Relaxed crystal structures

RbFeBP2O8(OH) (P21/c), relaxed in r2SCAN+U:
{"group": "P2_1/c", "cell": {"a": 9.43, "b": 8.342, "c": 9.721, "beta": 102.06}, "sites": [["Rb", "4e", 0.1917, 0.0996, 0.065], ["Fe", "4e", 0.2076, 0.6559, 0.9328], ["H", "4e", 0.4003, 0.0777, 0.5055], ["B", "4e", 0.3342, 0.0598, 0.6943], ["P", "4e", 0.075, 0.5613, 0.2079], ["P", "4e", 0.4207, 0.7401, 0.7185], ["O", "4e", 0.0748, 0.5116, 0.8072], ["O", "4e", 0.0905, 0.6648, 0.0826], ["O", "4e", 0.1066, 0.6529, 0.3477], ["O", "4e", 0.1892, 0.0792, 0.7238], ["O", "4e", 0.3139, 0.0509, 0.5389], ["O", "4e", 0.3473, 0.6292, 0.8061], ["O", "4e", 0.3641, 0.7185, 0.5619], ["O", "4e", 0.4128, 0.2058, 0.7464], ["O", "4e", 0.41, 0.582, 0.2634]]}

Ba5SrLa2Fe4O15 (Cc), relaxed in r2SCAN+U:
{"group": "Cc", "cell": {"a": 11.837, "b": 20.487, "c": 7.054, "beta": 90.23}, "sites": [["Ba", "4a", 0, -0.0003, 0], ["Ba", "4a", 0.0066, 0.175, 0.1577], ["Ba", "4a", 0.0013, 0.3317, 0.4718], ["Ba", "4a", 0.2381, 0.4131, 0.1638], ["Ba", "4a", 0.2568, 0.0914, 0.6551], ["Sr", "4a", 0.2854, 0.2411, 0.3252], ["La", "4a", 0.2207, 0.2635, 0.8238], ["La", "4a", 0.4947, 0.0215, 0.3269], ["Fe", "4a", 0.2313, 0.4143, 0.6601], ["Fe", "4a", 0.2654, 0.0916, 0.1546], ["Fe", "4a", 0.4986, 0.1672, 0.5142], ["Fe", "4a", 0.5022, 0.3212, 0.1586], ["O", "4a", 0.0032, 0.251, 0.8314], ["O", "4a", 0.1231, 0.2938, 0.1554], ["O", "4a", 0.126, 0.3776, 0.836], ["O", "4a", 0.1324, 0.2019, 0.527], ["O", "4a", 0.1269, 0.4654, 0.5225], ["O", "4a", 0.136, 0.0592, 0.2661], ["O", "4a", 0.2368, 0.1662, 0.0089], ["O", "4a", 0.2766, 0.3399, 0.53], ["O", "4a", 0.3437, 0.4648, 0.7671], ["O", "4a", 0.3534, 0.0302, 0.0221], ["O", "4a", 0.3714, 0.309, 0.0111], ["O", "4a", 0.3755, 0.1233, 0.3309], ["O", "4a", 0.3785, 0.2077, 0.6652], ["O", "4a", 0.5148, 0.4027, 0.2694], ["O", "4a", 0.4973, 0.0832, 0.6599]]}

Co3Fe4(PO4)6 (P-1), relaxed in r2SCAN+U:
{"group": "P-1", "cell": {"a": 6.354, "b": 7.927, "c": 9.314, "alpha": 104.48, "beta": 108.65, "gamma": 101.6}, "sites": [["Co", "1a", 0, 0, 0], ["Co", "2i", 0.2931, 0.8099, 0.2895], ["Fe", "2i", 0.0469, 0.7243, 0.5281], ["Fe", "2i", 0.3827, 0.4515, 0.1144], ["P", "2i", 0.0899, 0.5919, 0.8317], ["P", "2i", 0.2264, 0.1483, 0.7709], ["P", "2i", 0.3927, 0.2253, 0.3681], ["O", "2i", 0.0157, 0.1892, 0.6614], ["O", "2i", 0.0616, 0.5479, 0.6526], ["O", "2i", 0.1095, 0.7847, 0.9152], ["O", "2i", 0.1246, 0.5391, 0.1629], ["O", "2i", 0.2108, 0.9498, 0.7078], ["O", "2i", 0.2267, 0.1979, 0.9438], ["O", "2i", 0.2483, 0.2737, 0.4648], ["O", "2i", 0.2657, 0.0355, 0.2349], ["O", "2i", 0.309, 0.538, 0.9148], ["O", "2i", 0.373, 0.7746, 0.51], ["O", "2i", 0.4475, 0.3657, 0.2888], ["O", "2i", 0.4555, 0.2671, 0.7751]]}

La2FeGaO6 (P21/c), relaxed in r2SCAN+U:
{"group": "P2_1/c", "cell": {"a": 7.827, "b": 5.545, "c": 5.545, "beta": 90.02}, "sites": [["La", "4e", 0.2515, 0.9938, 0.0268], ["Fe", "2c", 0, 0, 0.5], ["Ga", "2d", 0.5, 0, 0.5], ["O", "4e", 0.2537, 0.0735, 0.4875], ["O", "4e", 0.0384, 0.7176, 0.283], ["O", "4e", 0.4601, 0.724, 0.2766]]}

LaFeO3 (Pnma), relaxed in r2SCANh:
{"group": "Pbnm", "cell": {"a": 5.539, "b": 5.565, "c": 7.84}, "sites": [["La", "4c", 0.9931, 0.0319, 0.25], ["Fe", "4b", 0, 0.5, 0], ["O", "4c", 0.0752, 0.4848, 0.25], ["O", "8d", 0.7169, 0.2838, 0.0401]]}

Ni2Fe3Nb(PO4)6 (R3), relaxed in r2SCAN+U:
{"group": "R3", "cell": {"a": 8.59, "c": 20.488}, "sites": [["Ni", "3a", 0, 0, -0.0018], ["Ni", "3a", 0, 0, 0.495], ["Fe", "3a", 0, 0, 0.1398], ["Fe", "3a", 0, 0, 0.3508], ["Fe", "3a", 0, 0, 0.6373], ["Nb", "3a", 0, 0, 0.8509], ["P", "9b", 0.0041, 0.7086, 0.2446], ["P", "9b", 0.0332, 0.366, 0.4081], ["O", "9b", 0.003, 0.8035, 0.3064], ["O", "9b", 0.0124, 0.1955, 0.8025], ["O", "9b", 0.0095, 0.8308, 0.9185], ["O", "9b", 0.0199, 0.1843, 0.4214], ["O", "9b", 0.1398, 0.4647, 0.3488], ["O", "9b", 0.1451, 0.6822, 0.8503], ["O", "9b", 0.1664, 0.4873, 0.7356], ["O", "9b", 0.169, 0.6856, 0.2351]]}

Ni3Fe4(PO4)6 (P-1), relaxed in r2SCAN+U:
{"group": "P-1", "cell": {"a": 6.327, "b": 7.929, "c": 9.201, "alpha": 104.43, "beta": 108.68, "gamma": 101.24}, "sites": [["Ni", "1a", 0, 0, 0], ["Ni", "2i", 0.2663, 0.8023, 0.2738], ["Fe", "2i", 0.0489, 0.7253, 0.5256], ["Fe", "2i", 0.3902, 0.4521, 0.1202], ["P", "2i", 0.0909, 0.5951, 0.8342], ["P", "2i", 0.2356, 0.1458, 0.7758], ["P", "2i", 0.3974, 0.2254, 0.375], ["O", "2i", 0.022, 0.1907, 0.6692], ["O", "2i", 0.0614, 0.552, 0.6534], ["O", "2i", 0.1177, 0.7876, 0.9247], ["O", "2i", 0.1269, 0.5331, 0.1624], ["O", "2i", 0.2139, 0.9467, 0.7096], ["O", "2i", 0.2347, 0.1939, 0.9508], ["O", "2i", 0.2468, 0.2696, 0.4695], ["O", "2i", 0.2733, 0.0395, 0.2367], ["O", "2i", 0.3066, 0.5338, 0.914], ["O", "2i", 0.3684, 0.7737, 0.5002], ["O", "2i", 0.4541, 0.3695, 0.2982], ["O", "2i", 0.4631, 0.2628, 0.778]]}
